Relaxed crystal structures

La4O (Pm-3m), relaxed in r2SCAN:
{"group": "Pm-3m", "cell": {"a": 5.203}, "sites": [["La", "1a", 0, 0, 0], ["La", "3c", 0, 0.5, 0.5], ["O", "1b", 0.5, 0.5, 0.5]]}

Ba2O (P4/nmm), relaxed in r2SCAN:
{"group": "P4/nmm", "origin": 2, "cell": {"a": 5.108, "c": 9.598}, "sites": [["Ba", "2a", 0.75, 0.25, 0], ["Ba", "2c", 0.25, 0.25, 0.3436], ["O", "2c", 0.25, 0.25, 0.089]]}

Ba3O2 (I41md), relaxed in r2SCAN:
{"group": "I4_1md", "cell": {"a": 7.819, "c": 12.179}, "sites": [["Ba", "4a", 0, 0, 0], ["Ba", "8b", 0, 0.2345, 0.6936], ["O", "8b", 0, 0.2852, 0.9013]]}

Ba5O4 (I4/m), relaxed in r2SCAN:
{"group": "I4/m", "cell": {"a": 8.865, "c": 5.571}, "sites": [["Ba", "2a", 0, 0, 0], ["Ba", "8h", 0.1858, 0.3884, 0], ["O", "8h", 0.0999, 0.7013, 0]]}

Ba6O5 (C2/m), relaxed in r2SCAN:
{"group": "C2/m", "cell": {"a": 6.847, "b": 11.855, "c": 6.829, "beta": 109.76}, "sites": [["Ba", "4i", 0.2358, 0, 0.2652], ["Ba", "8j", 0.2606, 0.3241, 0.2536], ["O", "4g", 0, 0.1665, 0], ["O", "2c", 0, 0, 0.5], ["O", "4h", 0, 0.3302, 0.5]]}
